Relaxed structures from a DFT study of an adatom of Bi on free-standing monolayer InSe

They can include metastable forms and reference structures, such as a clean host or a free molecule. Learned potentials proposed many of the starting structures, and made any amorphous part.

A slab (BiIn72Se72, net moment 3 μB), relaxed in r2SCAN+rVV10:
145
Lattice="24.0428 0 0 -12.0214 20.8217 0 0 0 21" pbc="T T F"
Se -0.002 2.32 6.399
Se 4.007 2.313 6.405
Se 8.014 2.313 6.404
Se 12.022 2.313 6.405
Se 16.03 2.319 6.4
Se 20.035 2.309 6.415
Se -2.005 5.783 6.411
Se 2.003 5.786 6.406
Se 6.01 5.784 6.404
Se 10.018 5.784 6.404
Se 14.025 5.785 6.406
Se 18.033 5.783 6.411
Se -4.007 9.254 6.411
Se -0.001 9.255 6.409
Se 4.005 9.254 6.406
Se 8.014 9.255 6.405
Se 12.023 9.254 6.406
Se 16.029 9.254 6.409
Se -6.011 12.724 6.411
Se -2.004 12.724 6.411
Se 2.004 12.726 6.411
Se 6.004 12.723 6.4
Se 10.024 12.722 6.4
Se 14.025 12.725 6.411
Se -8.015 16.194 6.411
Se -4.007 16.193 6.409
Se 0.001 16.194 6.411
Se 4.011 16.197 6.415
Se 8.014 16.196 6.417
Se 12.018 16.196 6.415
Se -10.013 19.66 6.399
Se -6.01 19.663 6.405
Se -2.005 19.663 6.405
Se 1.999 19.66 6.4
Se 6.012 19.663 6.417
Se 10.016 19.664 6.416
In 0.009 0.005 7.671
In 4.007 -0.001 7.679
In 8.014 0 7.681
In 12.021 -0.001 7.679
In 16.02 0.005 7.673
In 20.036 -0.002 7.694
In -2.003 3.469 7.686
In 2.003 3.471 7.679
In 6.011 3.47 7.679
In 10.018 3.47 7.679
In 14.026 3.471 7.679
In 18.031 3.469 7.686
In -4.007 6.941 7.687
In 0 6.941 7.684
In 4.007 6.941 7.681
In 8.014 6.94 7.68
In 12.021 6.94 7.681
In 16.028 6.94 7.684
In -6.011 10.411 7.686
In -2.004 10.411 7.686
In 2.003 10.411 7.684
In 6.009 10.411 7.68
In 10.019 10.411 7.679
In 14.025 10.41 7.684
In -8.014 13.881 7.687
In -4.007 13.881 7.686
In -0.001 13.881 7.686
In 4.008 13.881 7.686
In 8.014 13.871 7.673
In 12.02 13.881 7.686
In -10.018 17.353 7.685
In -6.011 17.351 7.684
In -2.004 17.351 7.684
In 2.004 17.352 7.686
In 6.012 17.352 7.695
In 10.016 17.352 7.694
In 0.009 0.005 10.454
In 4.009 0 10.464
In 8.014 0 10.465
In 12.02 -0.001 10.464
In 16.022 0.004 10.457
In 20.036 0.002 10.479
In -2.002 3.468 10.471
In 2.004 3.472 10.464
In 6.011 3.471 10.464
In 10.017 3.47 10.464
In 14.025 3.471 10.464
In 18.031 3.468 10.471
In -4.007 6.94 10.471
In 0 6.94 10.469
In 4.007 6.94 10.466
In 8.014 6.94 10.464
In 12.021 6.94 10.466
In 16.028 6.94 10.469
In -6.011 10.411 10.471
In -2.004 10.411 10.471
In 2.004 10.41 10.469
In 6.01 10.41 10.465
In 10.018 10.41 10.465
In 14.024 10.41 10.469
In -8.015 13.881 10.471
In -4.007 13.881 10.471
In 0 13.881 10.471
In 4.009 13.881 10.472
In 8.014 13.873 10.457
In 12.019 13.881 10.471
In -10.019 17.353 10.471
In -6.011 17.352 10.469
In -2.004 17.352 10.468
In 2.005 17.353 10.471
In 6.01 17.351 10.481
In 10.02 17.35 10.48
Se 0.004 2.313 11.741
Se 4.007 2.314 11.738
Se 8.014 2.314 11.74
Se 12.021 2.313 11.738
Se 16.025 2.313 11.742
Se -2.003 5.783 11.745
Se 2.005 5.784 11.742
Se 6.011 5.783 11.74
Se 10.017 5.783 11.74
Se 14.023 5.783 11.742
Se 18.031 5.783 11.745
Se -4.007 9.254 11.747
Se 0 9.254 11.745
Se 4.008 9.253 11.742
Se 8.014 9.253 11.739
Se 12.02 9.253 11.742
Se 16.028 9.253 11.745
Se -6.011 12.724 11.747
Se -2.004 12.724 11.747
Se 2.004 12.724 11.745
Se 6.013 12.721 11.742
Se 10.016 12.721 11.742
Se 14.024 12.724 11.745
Se -8.015 16.196 11.745
Se -4.007 16.195 11.745
Se 0 16.196 11.745
Se -10.016 19.668 11.741
Se -6.01 19.666 11.742
Se -2.004 19.666 11.742
Se 2.002 19.668 11.742
Se 10.029 19.671 11.749
Se 20.036 2.315 11.752
Se 4.006 16.194 11.752
Se 8.015 16.184 11.753
Se 12.023 16.194 11.752
Se 6.002 19.671 11.753
Bi 8.037 18.519 14.601

A slab (BiIn72Se72, net moment 3 μB), relaxed in rev-vdW-DF2:
145
Lattice="24.2958 0 0 -12.1479 21.0408 0 0 0 21" pbc="T T F"
Se -0.001 2.349 6.548
Se 16.199 2.348 6.549
Se 6.065 12.855 6.549
Se 10.133 12.855 6.549
Se -10.115 19.866 6.548
Se 2.017 19.866 6.549
Se 4.05 2.338 6.555
Se 8.099 2.338 6.556
Se 12.148 2.339 6.555
Se 20.247 2.338 6.568
Se -2.026 5.846 6.564
Se 2.025 5.848 6.558
Se 6.074 5.845 6.556
Se 10.124 5.845 6.556
Se 14.174 5.847 6.558
Se 18.223 5.846 6.564
Se -4.049 9.353 6.566
Se -0.001 9.353 6.564
Se 4.047 9.351 6.559
Se 8.099 9.351 6.556
Se 12.151 9.351 6.558
Se 16.199 9.353 6.564
Se -6.073 12.858 6.566
Se -2.025 12.858 6.566
Se 2.023 12.859 6.565
Se 14.175 12.859 6.564
Se -8.098 16.363 6.564
Se -4.049 16.363 6.564
Se 0 16.363 6.564
Se 4.05 16.365 6.568
Se 8.099 16.363 6.56
Se 12.148 16.365 6.568
Se -6.072 19.87 6.558
Se -2.026 19.87 6.558
Se 6.072 19.873 6.56
Se 10.126 19.873 6.56
In 0.014 0.008 7.838
In 4.05 0 7.844
In 8.099 0.001 7.847
In 12.148 0 7.844
In 16.185 0.008 7.84
In 2.025 3.508 7.844
In 6.075 3.507 7.845
In 10.123 3.507 7.845
In 14.173 3.508 7.844
In 4.05 7.014 7.848
In 8.099 7.013 7.846
In 12.148 7.013 7.848
In 6.074 10.52 7.845
In 10.124 10.52 7.845
In 8.099 14.012 7.84
In 6.078 17.536 7.844
In 10.12 17.536 7.844
In 8.099 21.037 7.843
In -2.02 3.508 7.852
In 18.218 3.508 7.852
In -4.049 7.015 7.855
In 0.001 7.014 7.851
In 16.197 7.014 7.852
In -6.073 10.521 7.856
In -2.024 10.521 7.856
In 2.025 10.52 7.852
In 14.173 10.52 7.852
In -8.097 14.027 7.855
In -4.049 14.027 7.856
In -0.001 14.027 7.855
In 4.051 14.024 7.853
In 12.147 14.024 7.852
In -10.12 17.537 7.852
In -6.073 17.535 7.851
In -2.025 17.535 7.851
In 2.022 17.537 7.852
In 24.293 -0.002 10.65
In 4.051 0 10.651
In 8.099 0 10.654
In 12.147 0 10.651
In 16.201 -0.002 10.651
In 20.247 0.008 10.651
In -2.02 3.506 10.66
In 2.026 3.509 10.651
In 6.075 3.507 10.652
In 10.123 3.507 10.652
In 14.172 3.509 10.651
In 18.219 3.507 10.66
In -4.049 7.014 10.661
In 0.001 7.014 10.658
In 4.049 7.014 10.654
In 8.099 7.013 10.652
In 12.149 7.014 10.654
In 16.197 7.014 10.659
In -6.073 10.521 10.662
In -2.024 10.521 10.662
In 2.025 10.52 10.659
In 6.073 10.519 10.652
In 10.125 10.519 10.652
In 14.173 10.52 10.659
In -8.098 14.027 10.661
In -4.049 14.027 10.662
In 0 14.027 10.662
In 4.052 14.024 10.66
In 8.099 14.03 10.651
In 12.146 14.024 10.66
In -10.121 17.538 10.659
In -6.073 17.535 10.658
In -2.025 17.535 10.658
In 2.023 17.538 10.66
In 6.067 17.53 10.651
In 10.131 17.53 10.651
Se 0.006 2.338 11.943
Se 4.05 2.338 11.939
Se 8.099 2.338 11.942
Se 12.148 2.338 11.94
Se 16.193 2.339 11.944
Se 20.247 2.335 11.95
Se -2.023 5.844 11.949
Se 2.026 5.844 11.945
Se 6.075 5.844 11.942
Se 10.123 5.845 11.942
Se 14.172 5.845 11.945
Se 18.222 5.844 11.949
Se 0.001 9.351 11.949
Se 4.051 9.351 11.945
Se 8.099 9.351 11.94
Se 12.147 9.351 11.945
Se 16.197 9.351 11.949
Se 2.026 12.858 11.949
Se 6.076 12.854 11.944
Se 10.122 12.854 11.944
Se 14.172 12.858 11.949
Se -8.099 16.367 11.949
Se -4.049 16.366 11.949
Se 0.001 16.366 11.949
Se 12.146 16.367 11.95
Se -10.12 19.876 11.943
Se -6.073 19.873 11.944
Se -2.025 19.873 11.945
Se 2.022 19.876 11.944
Se -4.049 9.351 11.952
Se -6.074 12.859 11.952
Se -2.024 12.859 11.952
Se 4.052 16.367 11.95
Se 8.099 16.38 11.969
Se 6.088 19.864 11.969
Se 10.11 19.864 11.969
Bi 8.104 18.704 14.452

A slab (BiIn72Se72, charge -1, net moment 2 μB), relaxed in rev-vdW-DF2:
145
Lattice="24.2958 0 0 -12.1479 21.0408 0 0 0 21" pbc="T T F"
Se 16.2 2.352 6.547
Se 2.014 19.862 6.547
Se 4.048 2.338 6.562
Se 8.096 2.337 6.56
Se 12.146 2.339 6.558
Se 20.249 2.334 6.577
Se 0 2.352 6.552
Se -2.026 5.846 6.57
Se 2.023 5.848 6.564
Se 6.072 5.846 6.562
Se 10.123 5.847 6.559
Se 14.173 5.849 6.561
Se 18.223 5.846 6.569
Se -4.05 9.353 6.57
Se -0.003 9.353 6.57
Se 4.046 9.351 6.565
Se 8.098 9.353 6.562
Se 12.151 9.353 6.562
Se 16.199 9.354 6.569
Se -6.073 12.858 6.57
Se -2.027 12.858 6.571
Se 2.023 12.858 6.571
Se 6.062 12.853 6.552
Se 10.137 12.854 6.553
Se 14.174 12.86 6.571
Se -8.099 16.363 6.571
Se -4.051 16.363 6.569
Se -0.001 16.363 6.57
Se 4.053 16.364 6.575
Se 8.1 16.364 6.574
Se 12.146 16.367 6.577
Se -10.111 19.862 6.553
Se -6.073 19.869 6.563
Se -2.028 19.869 6.562
Se 6.072 19.873 6.568
Se 10.123 19.871 6.575
In 0.017 0.009 7.843
In 12.147 -0.001 7.844
In 16.18 0.01 7.838
In 10.121 3.508 7.846
In 14.174 3.509 7.844
In 8.1 14.008 7.844
In 4.049 -0.001 7.851
In 8.097 0.001 7.852
In -2.019 3.508 7.858
In 2.024 3.509 7.851
In 6.073 3.508 7.85
In 18.219 3.507 7.854
In -4.049 7.016 7.859
In 0.001 7.014 7.858
In 4.048 7.014 7.855
In 8.098 7.014 7.85
In 12.147 7.015 7.851
In 16.196 7.015 7.854
In -6.073 10.521 7.861
In -2.026 10.521 7.862
In 2.024 10.519 7.859
In 6.072 10.521 7.851
In 10.125 10.522 7.85
In 14.172 10.521 7.857
In -8.097 14.026 7.861
In -4.05 14.026 7.861
In -0.002 14.025 7.86
In 4.051 14.023 7.858
In 12.147 14.025 7.86
In -10.121 17.536 7.86
In -6.075 17.535 7.857
In -2.026 17.534 7.855
In 2.024 17.536 7.854
In 6.079 17.537 7.856
In 10.12 17.535 7.863
In 8.098 21.034 7.86
In 0 0 10.659
In 4.05 0 10.66
In 8.096 0.001 10.66
In 12.144 0 10.653
In 20.25 0.002 10.668
In -2.02 3.505 10.667
In 2.024 3.51 10.66
In 6.073 3.509 10.659
In 10.121 3.509 10.655
In 14.171 3.511 10.653
In 18.216 3.504 10.663
In -4.049 7.014 10.668
In 0 7.014 10.667
In 4.048 7.014 10.664
In 8.097 7.014 10.659
In 12.146 7.016 10.66
In 16.195 7.014 10.663
In -6.074 10.521 10.67
In -2.025 10.521 10.671
In 2.025 10.52 10.668
In 6.071 10.519 10.66
In 10.124 10.52 10.659
In 14.171 10.52 10.666
In -8.098 14.027 10.67
In -4.05 14.027 10.67
In 0 14.027 10.668
In 4.053 14.024 10.667
In 8.099 14.029 10.66
In 12.144 14.024 10.67
In -10.122 17.539 10.67
In -6.075 17.536 10.666
In -2.026 17.536 10.663
In 2.024 17.54 10.662
In 6.072 17.53 10.665
In 10.129 17.531 10.672
In 4.056 21.038 10.654
Se 4.049 2.339 11.947
Se 8.098 2.34 11.947
Se 12.147 2.339 11.939
Se 16.188 2.34 11.944
Se 10.122 5.844 11.947
Se 14.169 5.846 11.948
Se 8.098 9.351 11.947
Se -2.027 19.875 11.949
Se 2.019 19.879 11.944
Se 0.005 2.34 11.953
Se 20.242 2.338 11.956
Se -2.025 5.843 11.956
Se 2.025 5.846 11.955
Se 6.074 5.845 11.95
Se 18.219 5.842 11.951
Se -4.05 9.351 11.959
Se 0 9.351 11.958
Se 4.049 9.35 11.955
Se 12.147 9.35 11.952
Se 16.196 9.35 11.955
Se -6.073 12.858 11.96
Se -2.024 12.859 11.959
Se 2.026 12.859 11.956
Se 6.074 12.852 11.953
Se 10.122 12.851 11.954
Se 14.172 12.857 11.957
Se -8.098 16.366 11.957
Se -4.049 16.367 11.955
Se 0.001 16.369 11.952
Se 4.047 16.368 11.955
Se 8.098 16.377 11.985
Se 12.15 16.364 11.962
Se -10.119 19.877 11.954
Se -6.073 19.874 11.952
Se 6.09 19.862 11.984
Se 10.116 19.868 11.983
Bi 8.05 18.695 14.453
